Relaxed structures: amorphous Sb5Te56Se39

A learned potential made each cell by melting and quenching, and DFT then relaxed it at 0 K.

A cell of the glass, with its volume free (Sb4Se39Te56), relaxed in r2SCAN+rVV10:
99
Lattice="14.9957 0 0 0 14.9957 0 0 0 14.9957" pbc="T T T"
Te 3.405 9.65 0.061
Se 7.823 8.457 0.249
Te 1.631 0.771 0.362
Se 11.342 6.794 0.627
Se 4.24 13.855 0.578
Te 5.288 11.487 0.871
Te 13.74 12.119 0.86
Te 9.656 2.94 1.064
Te 14.981 2.911 1.119
Sb 12.806 8.969 1.228
Se 11.41 0.997 1.296
Se 1.394 12.313 1.528
Te 8.424 13.733 1.543
Te 5.164 5.995 1.689
Te 14.124 6.29 1.8
Se 1.827 6.484 1.905
Se 8.659 11.28 2.134
Se 6.46 8.193 2.196
Te 6.963 2.26 2.314
Sb 9.554 6.398 2.593
Se 12.375 12.765 3.014
Te 13.154 1.598 3.091
Se 1.471 3.681 3.247
Se 10.525 4.053 3.234
Te 1.221 13.737 3.554
Te 1.166 9.674 4.046
Te 11.232 10.829 4.148
Te 3.966 9.921 4.236
Te 4.308 14.147 4.369
Te 4.732 2.476 4.454
Te 7.437 10.978 4.562
Se 10.702 7.298 4.766
Te 7.384 13.916 4.91
Te 0.776 1.925 4.986
Te 4.803 5.343 5.018
Se 0.659 11.763 5.315
Te 11.472 0.269 5.462
Te 7.31 2.141 5.57
Te 2.134 5.672 5.62
Te 8.698 5.968 5.714
Se 7.017 7.74 6.407
Se 13.714 14.483 6.525
Te 13.889 3.44 6.586
Se 12.41 10.672 6.56
Se 4.107 9.222 6.708
Se 3.576 14.221 6.819
Te 5.854 11.539 7.157
Se 7.678 13.563 7.388
Te 10.219 1.781 7.489
Te 3.12 1.6 7.733
Se 11.3 4.105 7.739
Se 10.453 10.086 7.664
Te 13.334 7.023 7.842
Se 0.403 10.057 8.052
Te 2.003 6.543 8.239
Te 14.047 1.287 8.429
Te 6.473 4.033 8.375
Te 10.661 7.578 8.529
Te 7.633 8.294 8.875
Te 2.88 10.278 9.066
Te 5.361 1.753 9.387
Se 2.019 4.237 9.356
Se 11.421 13.212 9.371
Te 13.928 13.462 9.808
Se 14.004 10.381 9.867
Te 6.098 10.93 9.871
Te 9.143 3.777 10.101
Te 5.394 6.076 10.144
Te 13.582 7.733 10.509
Te 10.597 0.172 10.831
Te 5.093 13.485 10.785
Se 7.578 14.39 10.828
Te 11.79 4.515 11.039
Te 14.539 2.924 11.241
Se 3.557 4.649 11.169
Se 0.911 7.175 11.331
Te 9.187 10.756 11.259
Se 1.76 1.486 11.57
Te 1.725 10.462 11.719
Te 1.948 13.273 11.841
Se 7.921 3.262 12.385
Se 3.969 9.501 12.585
Se 11.144 9.675 12.577
Te 14.141 13.37 12.647
Se 7.494 11.121 13.084
Te 11.098 13.65 13.121
Se 9.225 1.516 13.321
Sb 8.111 13.792 13.428
Te 13.118 1.803 13.465
Se 2.641 2.316 13.574
Se 11.957 4.122 13.593
Te 5.457 0.131 13.681
Sb 14.679 6.429 13.852
Te 5.533 5.901 13.965
Se 14.141 8.984 13.973
Te 8.327 6.139 14.271
Se 2.21 6.611 14.56
Te 10.879 10.889 14.8
Se 5.881 2.396 14.955

A cell of the glass, with its volume free (Sb6Se39Te56), relaxed in r2SCAN+rVV10:
101
Lattice="15.0728 0 0 0 15.0728 0 0 0 15.0728" pbc="T T T"
Sb 13.776 10.091 0.043
Se 4.439 3.496 0.262
Sb 14.043 3.772 0.363
Se 0.873 8.307 0.387
Te 9.376 8.098 0.47
Se 13.148 13.73 0.454
Se 1.042 1.308 0.861
Se 9.814 0.572 1.036
Se 5.847 9.461 1.027
Se 4.194 14.557 1.01
Se 12.732 5.956 1.077
Te 6.614 0.33 1.226
Se 1.102 4.791 1.469
Se 7.779 4.373 1.731
Te 9.546 11.987 1.69
Te 0.976 13.813 1.829
Te 10.665 2.702 2.163
Te 5.057 7.364 2.196
Se 12.598 9.134 2.243
Se 13.192 2.199 2.329
Sb 14.775 6.947 2.333
Se 3.961 3.935 2.501
Se 8.989 6.276 2.46
Se 0.672 11.093 2.505
Te 4.682 11.236 2.747
Te 11.971 13.864 2.772
Se 2.692 7.999 3.254
Te 6.294 3.723 3.708
Se 8.086 9.465 3.79
Sb 13.558 10.964 3.946
Te 6.973 12.029 4.181
Te 2.365 12.699 4.214
Te 11.519 5.231 4.307
Te 6.11 14.923 4.358
Te 14.113 14.26 4.6
Se 1.258 4.568 4.74
Te 6.48 7.817 4.702
Sb 2.265 2.022 4.897
Te 9.098 1.893 5.058
Te 9.805 14.271 5.241
Se 3.872 14.455 5.517
Te 13.287 3.323 5.716
Te 3.042 7.525 5.716
Se 14.467 9.113 5.678
Se 4.058 3.279 6.344
Se 10.066 5.585 6.37
Te 11.184 9.41 6.531
Te 3.629 10.131 6.629
Te 12.181 13.687 6.579
Se 0.649 1.187 6.772
Te 0.015 5.219 6.875
Te 8.58 9.946 7.216
Se 7.963 2.521 7.345
Se 11.816 2.354 7.399
Te 5.586 1.468 7.628
Se 6.09 5.876 7.589
Te 14.398 10.684 7.706
Te 11.64 6.984 7.794
Te 7.765 13.469 8.363
Te 2.378 1.074 8.733
Te 1.851 10.01 8.735
Se 4.763 13.189 8.821
Te 3.923 6.621 8.921
Te 7.997 6.753 8.967
Te 2.063 13.375 9.053
Te 8.923 11.157 9.736
Te 11.884 4.016 9.928
Se 5.177 2.011 10.019
Te 1.131 3.965 9.971
Te 13.808 1.815 10.244
Te 4.879 8.761 10.206
Te 10.796 0.301 10.285
Se 14.798 6.213 10.343
Te 11.76 12.766 10.338
Se 14.354 13.357 10.253
Te 8.087 4.559 10.712
Se 10.203 8.902 10.794
Te 7.983 14.482 10.896
Te 12.701 9.26 11.186
Te 5.047 13.958 11.235
Se 1.333 7.426 11.506
Te 5.466 4.847 11.74
Se 2.027 3.72 12.287
Te 12.47 5.248 12.339
Se 5.106 11.615 12.475
Se 14.285 1.59 12.592
Te 5.547 7.373 12.7
Te 1.142 10.974 12.703
Te 0.012 13.566 12.702
Te 8.341 2.415 13.32
Te 8.738 6.406 13.411
Te 8.755 10.193 13.414
Te 10.47 0.671 13.485
Se 12.77 8.233 13.529
Se 6.487 0.657 13.637
Te 1.287 6.117 13.822
Se 10.508 4.571 13.898
Se 3.265 11.652 13.937
Sb 3.197 1.294 14.512
Te 11.3 11.961 14.498
Te 7.394 12.068 14.964

A cell of the glass, with its volume free (Sb4Se39Te56), relaxed in r2SCAN+rVV10:
99
Lattice="14.8878 0 0 0 14.8878 0 0 0 14.8878" pbc="T T T"
Te 3.758 5.936 0.028
Te 3.691 1.735 0.057
Se 10.586 12.58 0.236
Te 7.581 3.539 0.38
Te 10.981 6.138 0.373
Se 4.666 9.896 0.397
Se 14.75 7.029 0.728
Se 0.579 3.384 0.808
Se 7.236 7.362 0.883
Te 5.047 3.77 1.522
Te 12.368 8.266 1.601
Se 0.523 10.183 1.703
Se 9.985 9.717 1.901
Te 12.008 4.235 2.117
Te 10.151 1.071 2.244
Te 0.68 12.681 2.353
Se 0.928 1.709 2.475
Se 13.101 13.252 2.459
Te 3.139 6.834 2.566
Te 8.388 13.85 2.6
Te 5.963 0.205 2.728
Te 0.593 5.647 2.714
Te 3.764 10.551 2.878
Te 8.658 7.796 3.01
Te 8.278 3.026 3.372
Te 6.246 11.468 3.673
Te 13.846 1.641 4.071
Se 10.365 4.44 4.051
Se 6.759 5.472 4.076
Se 2.791 14.529 4.627
Te 0.703 8.696 4.948
Te 12.571 10.348 5.011
Se 10.776 12.179 5.054
Se 10.835 8.37 5.346
Te 7.539 9.694 5.335
Sb 2.081 12.153 5.289
Te 12.583 6.488 5.503
Se 14.332 12.832 5.629
Se 14.454 3.507 5.719
Te 5.742 14.795 5.715
Te 2.817 5.776 5.869
Se 9.975 1.63 6.042
Te 2.244 3.133 6.045
Te 5.503 2.63 6.375
Te 6.452 5.922 6.552
Te 8.449 14.529 6.723
Se 8.834 6.327 7.41
Te 2.184 0.098 7.584
Te 0.176 8.868 7.553
Te 7.504 11.432 7.663
Te 10.556 12.019 7.658
Te 11.129 3.057 7.816
Se 3.772 9.149 7.779
Se 2.783 12.496 7.792
Se 13.261 6.869 7.851
Te 13.558 12.675 8.065
Se 13.239 0.345 8.356
Te 2.486 6.975 8.542
Se 6.298 2.292 8.907
Se 9.387 4.572 8.907
Se 0.464 4.178 9.346
Te 5.659 14.812 9.549
Se 10.117 9.187 9.551
Se 9.662 0.137 9.882
Se 4.645 6.028 9.9
Te 7.104 9.503 9.913
Te 4.386 10.213 9.992
Te 1.214 0.021 10.211
Se 13.396 4.357 10.642
Sb 12.01 0.847 10.669
Te 2.246 2.94 10.771
Te 11.187 11.598 10.818
Se 0.666 11.112 10.868
Te 13.537 9.495 11.071
Te 10.767 7.563 11.36
Te 8.226 1.681 11.476
Te 3.696 14.854 11.532
Te 0.768 7.481 11.598
Se 3.349 5.21 11.65
Se 12.818 13.479 11.711
Te 8.234 5.634 12.05
Se 8.239 12.09 12.092
Te 6.524 7.97 12.391
Se 5.777 12.227 12.424
Te 10.217 3.316 12.489
Se 6.425 3.968 12.883
Te 14.142 5.574 12.892
Te 1.445 11.313 13.301
Te 14.738 1.734 13.504
Se 10.48 8.861 13.53
Te 9.118 13.989 13.557
Te 2.901 8.769 13.707
Se 1.219 14.588 14.006
Sb 8.011 9.42 14.397
Te 13.895 10.097 14.481
Se 5.89 0.421 14.618
Se 12.442 1.207 14.626
Sb 13.009 13.498 14.684
Te 5.092 12.657 14.818

A cell of the glass, with its volume free (Sb6Se39Te56), relaxed in r2SCAN+rVV10:
101
Lattice="14.9597 0 0 0 14.9597 0 0 0 14.9597" pbc="T T T"
Se 9.807 2.256 0.357
Te 8.928 11.392 0.358
Se 14.69 7.455 0.625
Te 6.289 3.85 0.81
Te 12.224 1.696 0.878
Te 7.706 13.854 0.937
Te 14.942 11.603 1.011
Se 0.621 0.749 1.141
Te 2.856 9.381 1.204
Te 3.109 14.843 1.184
Se 6.78 7.909 1.45
Sb 9.221 6.962 1.73
Te 11.464 13.791 2.154
Te 12.879 8.104 2.288
Se 10.476 11.348 2.416
Te 5.826 12.514 2.478
Se 5.961 1.808 2.552
Sb 14.912 4.201 2.652
Se 1.886 6.175 2.94
Se 13.889 10.531 2.979
Sb 5.668 5.739 3.06
Se 12.739 5.569 3.213
Te 3.579 2.133 3.296
Se 12.546 2.514 3.277
Se 3.918 10.022 3.559
Se 8.035 4.832 3.688
Se 9.537 8.4 3.914
Te 1.987 13.726 4.045
Se 8.446 1.079 4.248
Te 1.95 11.069 4.852
Te 7.365 12.573 4.945
Se 0.612 3.358 5.047
Se 4.478 3.96 5.075
Te 10.753 0.199 5.214
Se 4.068 14.611 5.347
Sb 2.232 5.385 5.351
Se 6.136 7.456 5.481
Sb 8.593 6.563 5.603
Te 12.453 8.434 5.601
Se 14.049 12.023 6.083
Te 6.962 1.224 6.292
Te 11.656 3.994 6.253
Se 14.923 8.665 6.331
Te 5.796 10.844 6.282
Te 13.852 14.522 6.276
Te 11.278 10.872 6.572
Te 3.784 12.702 7.196
Te 9.829 13.655 7.368
Te 7.531 3.634 7.56
Se 13.108 5.479 7.643
Se 3.381 8.58 7.609
Te 9.028 9.442 7.816
Te 1.619 0.51 7.997
Sb 5.466 7.183 8.079
Te 10.113 2.805 8.287
Se 4.343 4.802 8.317
Te 14.86 9.94 8.593
Te 14.939 3.941 8.829
Se 5.452 13.877 8.833
Se 1.26 6.248 8.858
Te 12.591 14.401 8.868
Te 10.417 7.325 8.971
Se 12.859 1.883 9.427
Se 3.448 1.478 9.588
Te 3.6 10.468 9.636
Te 12.112 11.094 9.94
Te 0.538 13.701 9.867
Te 8.186 0.401 9.978
Te 14.586 7.655 10.294
Se 5.96 9.918 10.429
Te 7.803 5.777 10.467
Te 3.599 5.707 10.602
Se 2.01 2.692 10.985
Te 3.934 13.221 10.971
Te 10.114 3.943 11.352
Se 11.232 7.698 11.363
Se 14.155 11.203 11.546
Te 10.044 11.954 11.591
Te 10.442 14.69 11.557
Se 5.82 4.753 11.846
Te 0.554 0.749 12.129
Te 6.631 1.092 12.161
Se 12.65 3.35 12.284
Se 0.223 5.31 12.416
Te 9.014 7.527 12.808
Te 5.416 9.296 12.922
Te 6.073 13.434 12.862
Te 1.923 9.134 13.001
Se 2.146 12.109 13.224
Se 13.102 14.509 13.305
Te 14.085 9.176 13.435
Se 1.987 6.435 13.506
Te 12.844 5.384 13.8
Se 3.969 1.205 14.083
Te 9.664 4.641 14.119
Te 6.04 6.529 14.137
Te 0.625 2.685 14.39
Te 12.415 12.541 14.712
Te 3.472 3.584 14.784
Te 4.103 11.574 14.805
Se 10.358 8.677 14.894

A cell of the glass, with its volume free (Sb4Se39Te56), relaxed in r2SCAN+rVV10:
99
Lattice="14.9202 0 0 0 14.9202 0 0 0 14.9202" pbc="T T T"
Te 0.771 9.681 0.263
Se 4.267 5.092 0.478
Se 1.345 12.143 0.596
Te 1.484 5.057 0.777
Te 9.502 7.428 1.175
Sb 0.323 1.8 1.27
Te 13.529 4.182 1.259
Te 8.523 10.074 1.283
Te 9.143 0.354 1.439
Te 5.317 2.512 1.393
Se 5.412 11.786 1.48
Se 13.563 9.251 1.586
Te 5.21 8.573 1.651
Se 3.098 14.72 1.796
Se 13.452 0.047 1.953
Se 10.379 4.275 2.309
Se 4.931 6.058 2.508
Te 9.831 12.802 2.544
Sb 2.963 12.189 2.684
Te 7.879 4.654 2.843
Te 2.316 8.923 2.928
Te 6.82 0.583 2.954
Te 11.219 7.628 3.438
Te 10.964 2.061 3.729
Se 4.557 2.929 3.823
Se 0.702 2.099 3.85
Sb 1.948 4.489 4.099
Sb 2.988 0.489 4.303
Te 12.988 11.734 4.35
Te 6.803 12.383 4.384
Se 14.223 5.407 4.489
Te 14.681 9.118 4.478
Se 0.955 13.519 4.49
Te 10.133 9.87 4.605
Te 7.441 8.754 4.696
Te 11.092 13.891 4.875
Se 3.821 8.99 5.12
Te 8.031 6.097 5.2
Se 4.528 13.037 5.342
Se 9.137 2.244 5.363
Te 13.244 3.489 5.813
Te 3.528 6.65 6.036
Se 8.036 11.768 6.583
Se 2.007 3.9 6.778
Se 13.404 11.844 6.924
Te 1.681 13.219 6.939
Te 0.888 9.493 7.045
Te 3.844 2.195 7.278
Se 12.354 7.594 7.352
Te 9.886 8.327 7.444
Te 12.713 14.257 7.441
Se 1.326 7.076 7.481
Te 11.43 4.659 7.63
Te 8.656 14.062 7.566
Se 0.401 0.285 7.673
Te 6.266 3.486 7.772
Te 10.607 2.002 8.064
Se 4.478 10.695 8.302
Se 11.066 11.033 9.138
Se 5.072 14.468 9.236
Se 14.244 3.185 9.285
Se 9.167 6.758 9.391
Te 5.846 9.004 9.655
Se 4.324 7.016 9.752
Se 3.231 12.007 9.843
Te 13.216 8.007 9.853
Te 7.418 13.625 10.014
Se 6.851 2.723 10.113
Te 12.826 12.642 10.361
Se 1.02 2.16 10.532
Te 1.379 10.343 10.549
Te 8.946 10.971 10.473
Te 12.053 1.753 10.635
Te 14.46 5.657 11.038
Te 4.339 1.022 11.281
Te 10.17 7.95 11.449
Te 14.861 0.007 11.654
Te 7.03 5.063 11.656
Te 10.436 14.596 11.785
Se 3.136 7.118 11.867
Se 3.025 9.42 12.304
Se 3.651 4.031 12.38
Se 14.436 7.723 12.626
Se 8.325 0.895 12.657
Te 11.077 5.378 12.732
Te 13.9 11.416 12.685
Te 2.559 14.27 12.669
Se 6.446 11.663 12.859
Te 1.234 3.718 12.997
Te 7.795 7.571 13.244
Te 12.693 3.095 13.698
Te 8.975 11.451 13.832
Se 7.075 3.861 13.928
Se 9.149 2.705 13.988
Se 5.26 8.09 14.131
Te 12.302 7.384 14.232
Te 5.486 13.402 14.42
Te 12.115 14.815 14.585
Te 12.038 11.985 14.709

A cell of the glass, with its volume free (Sb6Se39Te56), relaxed in r2SCAN+rVV10:
101
Lattice="14.9589 0 0 0 14.9589 0 0 0 14.9589" pbc="T T T"
Te 9.607 6.489 0.073
Te 1.909 11.593 0.384
Te 4.929 8.698 0.496
Se 9.821 0.5 0.891
Te 6.243 0.346 1.006
Te 5.851 4.247 1.023
Se 0.702 7.212 1.001
Te 8.654 4.087 1.062
Te 0.03 1.417 1.236
Te 3.267 0.47 1.424
Se 2.859 3.863 1.495
Te 12.171 4.605 1.61
Se 8.71 8.317 1.587
Se 13.177 13.313 1.871
Te 6.502 11.095 2.019
Sb 2.84 6.384 2.227
Se 12.078 11.281 2.377
Te 2.88 13.056 2.605
Se 12.598 6.846 2.801
Se 10.524 1.448 2.922
Se 2.837 9.645 3.15
Te 14.183 3.258 3.191
Te 9.211 12.557 3.366
Se 7.935 2.601 3.753
Se 5.819 3.909 3.975
Te 9.671 8.304 4.004
Te 6.606 13.785 3.951
Se 1.429 5.89 4.357
Te 6.29 6.494 4.427
Se 7.103 9.349 4.538
Te 10.915 14.376 4.501
Te 0.821 8.888 4.571
Se 0.145 11.463 4.749
Se 0.387 14.675 4.678
Se 8.846 6.042 4.844
Te 12.593 11.248 4.97
Te 2.339 3.377 5.068
Te 12.222 5.465 5.083
Te 4.522 10.333 5.228
Se 7.332 0.906 5.301
Te 13.69 1.317 5.763
Te 2.722 0.368 6.086
Te 13.163 7.853 6.366
Te 3.237 8.241 6.694
Se 0.841 3.684 7.096
Te 6.798 10.651 7.234
Te 9.619 2.931 7.311
Se 12.074 3.63 7.394
Se 5.042 0.785 7.746
Se 13.683 10.895 7.674
Te 9.822 11.925 7.672
Se 10.349 8.664 7.828
Se 10.063 14.415 7.777
Te 5.695 7.569 7.948
Se 14.031 0.114 8.106
Se 8.338 4.983 8.092
Te 2.598 11.49 8.231
Te 4.685 4.903 8.387
Sb 1.459 1.045 8.569
Se 13.851 6.845 8.614
Te 2.026 5.524 8.73
Te 0.87 9.481 9.247
Te 11.78 10.572 9.306
Se 6.019 12.181 9.302
Te 8.344 0.321 9.621
Te 11.76 5.665 9.637
Se 8.846 8.56 9.647
Te 4.491 1.572 10.078
Te 1.794 13.413 10.098
Sb 4.591 9.886 10.422
Se 11.938 0.965 10.501
Te 7.385 4.448 10.485
Se 2.549 8.021 10.706
Sb 13.854 2.734 10.764
Te 7.933 12.878 10.869
Te 13.33 12.555 10.98
Te 10.529 7.521 11.399
Se 14.38 10.281 11.577
Te 4.117 13.973 11.567
Se 6.406 8.354 11.7
Te 9.809 4.412 11.847
Se 0.395 0.944 11.949
Se 14.843 7.035 12.235
Te 10.107 1.439 12.253
Se 3.739 11.284 12.384
Te 2.268 2.56 12.691
Te 10.418 10.58 12.746
Se 13.159 3.823 12.987
Te 6.383 1.141 13.162
Te 5.488 3.801 13.184
Se 12.929 7.2 13.62
Sb 1.739 8.244 13.745
Te 7.039 9.602 13.775
Se 3.929 6.802 13.941
Te 12.842 9.811 14.098
Se 0.863 13.438 14.077
Te 13.036 13.062 14.237
Te 10.009 12.835 14.373
Te 11.866 1.951 14.467
Te 6.372 12.729 14.676
Sb 0.764 3.837 14.794
